Relaxed point defects in MgN2C5Be12 (I-4m2)

Each is one defect in a periodic cell, named by the atoms that it adds and removes. Nearby atoms may have rearranged, and its site needn't be the most stable one. Unless it was free, the lattice is the bulk crystal's, which may come from another functional.

One interstitial H atom (Be108C45HMg9N18, charge +1), loosely relaxed in r2SCAN+rVV10:
181
Lattice="9.1302 0 0 0 9.1302 0 4.5651 4.5651 15.5242" pbc="T T T"
Mg 9.127 6.077 0
H 8.229 1.523 0.758
N 9.044 1.522 1.394
N 3.03 1.522 1.452
N 6.104 1.523 1.468
N 3.034 4.565 1.453
N 6.075 4.569 1.46
N 9.116 4.573 1.466
N 3.033 7.608 1.451
N 6.076 7.605 1.458
N 9.116 7.599 1.461
Be 1.578 1.522 2.329
Be 4.558 1.522 2.29
Be 1.521 4.575 2.281
Be 4.552 4.573 2.284
Be 7.582 4.587 2.286
Be 1.52 7.598 2.28
Be 4.552 7.6 2.282
Be 7.583 7.586 2.285
Be 3.041 3.059 2.412
Be 6.066 3.068 2.422
Be 9.094 3.102 2.438
Be 3.035 6.087 2.42
Be 6.065 6.087 2.425
Be 9.121 6.087 2.434
Be 3.041 9.114 2.411
Be 6.066 9.106 2.42
Be 9.094 9.07 2.435
Be 7.52 1.522 2.453
C 1.494 3.028 3.408
C 4.553 3.043 3.432
C 7.595 3.042 3.446
C 1.512 6.087 3.433
C 4.553 6.087 3.434
C 7.596 6.087 3.436
C 1.494 9.146 3.407
C 4.553 9.13 3.431
C 7.595 9.131 3.445
Be 1.505 1.521 4.514
Be 4.556 1.521 4.502
Be 3.039 3.04 4.537
Be 6.07 3.047 4.547
Be 1.509 4.567 4.501
Be 4.553 4.568 4.501
Be 7.596 4.567 4.512
Be 3.033 6.087 4.536
Be 6.074 6.087 4.541
Be 9.12 6.087 4.544
Be 1.509 7.607 4.501
Be 4.553 7.606 4.501
Be 7.596 7.607 4.511
Be 3.039 9.134 4.536
Be 6.07 9.127 4.546
Be 7.598 1.521 4.562
Be 9.118 3.041 4.551
Be 9.118 9.132 4.55
C 3.032 4.561 5.589
C 6.079 4.565 5.597
C 9.125 4.564 5.595
C 3.032 7.613 5.589
C 6.079 7.609 5.597
C 9.125 7.611 5.595
C 3.033 10.652 5.59
C 6.079 10.652 5.602
C 9.123 10.652 5.604
Be 3.038 3.044 6.688
Be 6.082 3.046 6.693
Be 9.127 3.046 6.697
Be 4.561 4.565 6.675
Be 7.605 4.566 6.68
Be 10.649 4.565 6.677
Be 3.036 6.087 6.685
Be 6.081 6.087 6.688
Be 9.128 6.087 6.691
Be 4.561 7.61 6.674
Be 7.605 7.608 6.68
Be 10.649 7.61 6.677
Be 3.038 9.13 6.687
Be 6.082 9.128 6.693
Be 9.127 9.128 6.697
Be 4.562 10.652 6.679
Be 7.604 10.652 6.699
Be 10.648 10.652 6.684
C 4.563 3.044 7.757
C 7.609 3.044 7.762
C 10.652 3.044 7.759
C 4.562 6.087 7.754
C 7.609 6.087 7.758
C 10.652 6.087 7.757
C 4.563 9.131 7.757
C 7.609 9.13 7.762
C 10.652 9.131 7.759
Be 3.047 3.044 8.848
Be 6.09 3.044 8.849
Be 4.566 4.566 8.833
Be 7.612 4.566 8.837
Be 10.656 4.566 8.837
Be 3.047 6.087 8.847
Be 6.09 6.088 8.846
Be 9.135 6.088 8.849
Be 4.566 7.609 8.833
Be 7.612 7.609 8.837
Be 10.655 7.609 8.837
Be 3.047 9.131 8.848
Be 6.09 9.131 8.849
Be 4.567 10.652 8.837
Be 7.612 10.653 8.845
Be 10.655 10.652 8.839
Be 9.136 3.044 8.852
Be 9.136 9.131 8.852
C 3.05 4.566 9.92
C 6.093 4.566 9.919
C 9.139 4.566 9.922
C 3.05 7.609 9.92
C 6.093 7.609 9.919
C 9.139 7.609 9.923
C 3.05 10.653 9.922
C 6.093 10.653 9.921
C 9.139 10.652 9.923
Be 4.575 4.567 10.976
Be 7.62 4.566 10.982
Be 10.664 4.566 10.985
Be 6.098 6.088 11.018
Be 9.141 6.088 11.022
Be 12.183 6.088 11.023
Be 4.575 7.609 10.976
Be 7.62 7.609 10.982
Be 10.664 7.609 10.985
Be 6.097 9.131 11.018
Be 9.141 9.131 11.023
Be 12.183 9.131 11.021
Be 4.575 10.653 10.983
Be 7.62 10.653 10.985
Be 10.664 10.653 10.986
Be 6.097 12.175 11.018
Be 9.141 12.174 11.023
Be 12.183 12.175 11.021
C 4.58 6.088 12.084
C 7.624 6.088 12.083
C 10.669 6.088 12.091
C 4.577 9.13 12.085
C 7.621 9.133 12.084
C 10.666 9.13 12.089
C 4.577 12.176 12.085
C 7.621 12.173 12.083
C 10.666 12.176 12.089
Be 4.582 4.572 13.08
Be 7.627 4.564 13.092
Be 10.664 4.567 13.098
Be 4.582 7.604 13.08
Be 7.627 7.612 13.092
Be 10.664 7.609 13.098
Be 4.579 10.653 13.098
Be 7.629 10.653 13.097
Be 10.666 10.653 13.1
Be 6.111 6.088 13.233
Be 9.149 6.088 13.237
Be 12.196 6.088 13.249
Be 6.106 9.135 13.226
Be 9.147 9.133 13.239
Be 12.189 9.132 13.238
Be 6.107 12.171 13.225
Be 9.147 12.173 13.238
Be 12.189 12.174 13.237
N 6.12 4.563 14.057
N 9.152 4.566 14.065
N 12.205 4.566 14.084
N 6.121 7.613 14.056
N 9.152 7.61 14.065
N 12.205 7.609 14.083
N 6.089 10.654 14.071
N 9.138 10.653 14.068
N 12.184 10.654 14.072
Mg 7.643 4.567 15.512
Mg 7.643 7.613 15.512
Mg 10.664 7.625 15.518
Mg 4.649 7.752 15.468
Mg 7.61 10.649 15.516
Mg 10.648 10.648 15.519
Mg 4.649 13.559 15.467
Mg 10.662 13.685 15.518

One interstitial H atom (Be108C45HMg9N18, charge -1), loosely relaxed in r2SCAN+rVV10:
181
Lattice="9.1302 0 0 0 9.1302 0 4.5651 4.5651 15.5242" pbc="T T T"
Mg 3.044 0.009 0.02
Mg 3.043 3.041 0.016
Mg 9.069 3.048 0.008
Mg 6.148 3.05 0.007
Mg 3.044 6.083 0.018
Mg 6.08 6.088 0.017
Mg 9.134 6.083 0.018
Mg 0.014 9.115 0.014
Mg 6.066 9.117 0.015
H 7.605 3.002 0.95
N 3.042 1.519 1.477
N 6.001 1.476 1.454
N 9.215 1.473 1.451
N 3.043 4.571 1.471
N 6.022 4.612 1.476
N 9.194 4.611 1.478
N 3.042 7.612 1.471
N 6.089 7.608 1.467
N 9.126 7.606 1.467
Be 7.609 1.851 1.879
Be 7.607 4.49 2.186
Be 1.536 1.496 2.295
Be 4.547 1.495 2.296
Be 1.543 4.598 2.299
Be 4.544 4.598 2.298
Be 1.499 7.624 2.3
Be 4.585 7.625 2.299
Be 7.608 7.614 2.316
Be 3.042 3.043 2.438
Be 6.032 3.063 2.433
Be 9.182 3.068 2.433
Be 3.043 6.116 2.444
Be 6.091 6.082 2.433
Be 9.124 6.082 2.434
Be 3.042 9.115 2.446
Be 6.133 9.175 2.442
Be 9.083 9.174 2.441
C 7.608 3.045 3.43
C 1.528 3.043 3.458
C 4.556 3.042 3.458
C 1.527 6.095 3.466
C 4.558 6.095 3.465
C 7.607 6.082 3.455
C 1.524 9.122 3.464
C 4.56 9.122 3.464
C 7.607 9.072 3.488
Be 7.608 1.5 4.405
Be 1.515 1.511 4.511
Be 4.569 1.511 4.512
Be 3.042 3.038 4.547
Be 6.097 3.033 4.539
Be 9.118 3.033 4.539
Be 1.52 4.564 4.513
Be 4.565 4.564 4.513
Be 7.608 4.565 4.462
Be 6.09 6.083 4.544
Be 9.125 6.084 4.544
Be 1.521 7.608 4.518
Be 4.564 7.608 4.519
Be 7.608 7.591 4.516
Be 6.103 9.113 4.542
Be 9.112 9.114 4.542
Be 3.042 6.089 4.556
Be 3.043 9.125 4.555
C 3.043 4.561 5.619
C 6.085 4.558 5.61
C 9.13 4.558 5.61
C 3.042 7.605 5.628
C 6.081 7.596 5.628
C 9.134 7.596 5.628
C 3.042 10.648 5.619
C 6.084 10.646 5.607
C 9.131 10.645 5.606
Be 7.607 10.646 6.646
Be 3.042 3.037 6.694
Be 6.087 3.035 6.683
Be 9.128 3.035 6.684
Be 4.565 4.558 6.681
Be 7.608 4.558 6.664
Be 10.651 4.558 6.681
Be 3.043 6.082 6.699
Be 6.085 6.079 6.692
Be 9.13 6.079 6.692
Be 4.566 7.601 6.687
Be 7.608 7.601 6.684
Be 10.65 7.601 6.686
Be 3.042 9.124 6.698
Be 6.087 9.124 6.687
Be 9.128 9.124 6.687
Be 4.565 10.646 6.678
Be 10.65 10.646 6.678
C 4.565 3.037 7.771
C 7.608 3.037 7.763
C 10.65 3.037 7.771
C 4.564 6.078 7.776
C 7.608 6.078 7.772
C 10.651 6.078 7.776
C 4.565 9.126 7.774
C 7.608 9.125 7.768
C 10.65 9.126 7.774
Be 6.089 3.037 8.846
Be 9.127 3.037 8.846
Be 4.565 4.558 8.841
Be 7.607 4.558 8.833
Be 10.65 4.558 8.841
Be 4.565 7.603 8.841
Be 7.608 7.602 8.84
Be 10.65 7.603 8.841
Be 6.088 9.126 8.849
Be 9.128 9.126 8.849
Be 4.566 10.647 8.84
Be 7.607 10.647 8.827
Be 10.649 10.647 8.839
Be 3.042 3.037 8.852
Be 3.042 6.078 8.854
Be 6.087 6.079 8.852
Be 9.128 6.079 8.852
Be 3.043 9.126 8.852
C 3.042 4.557 9.928
C 6.088 4.557 9.926
C 9.127 4.557 9.926
C 3.042 7.603 9.927
C 6.088 7.603 9.927
C 9.128 7.603 9.927
C 3.042 10.648 9.927
C 6.088 10.648 9.925
C 9.127 10.648 9.925
Be 4.566 4.559 10.989
Be 7.607 4.559 10.988
Be 10.649 4.559 10.989
Be 6.087 6.079 11.026
Be 9.127 6.079 11.026
Be 12.173 6.079 11.022
Be 4.567 7.603 10.985
Be 7.607 7.603 10.992
Be 10.648 7.603 10.985
Be 6.087 9.128 11.024
Be 9.127 9.128 11.024
Be 12.173 9.128 11.02
Be 4.566 10.647 10.988
Be 7.607 10.647 10.986
Be 10.648 10.647 10.988
Be 6.087 12.168 11.023
Be 9.127 12.168 11.023
Be 12.173 12.168 11.028
C 4.57 6.076 12.078
C 7.607 6.082 12.088
C 10.645 6.076 12.078
C 4.57 9.132 12.076
C 7.607 9.126 12.088
C 10.646 9.132 12.076
C 4.565 12.169 12.088
C 7.607 12.168 12.085
C 10.65 12.169 12.088
Be 4.565 4.562 13.106
Be 7.607 4.561 13.106
Be 10.65 4.562 13.106
Be 4.554 7.605 13.091
Be 7.607 7.605 13.112
Be 10.661 7.605 13.091
Be 4.565 10.646 13.106
Be 7.607 10.646 13.106
Be 10.649 10.646 13.105
Be 6.084 6.085 13.248
Be 9.131 6.086 13.247
Be 12.172 6.083 13.223
Be 6.083 9.123 13.246
Be 9.131 9.123 13.246
Be 12.172 9.126 13.219
Be 6.088 12.168 13.241
Be 9.127 12.168 13.241
Be 12.172 12.17 13.246
N 12.173 7.607 13.971
N 6.09 4.557 14.066
N 9.124 4.557 14.065
N 12.172 4.563 14.071
N 6.082 7.606 14.069
N 9.135 7.606 14.07
N 9.127 10.65 14.068
N 12.173 10.646 14.068
N 6.088 10.65 14.069
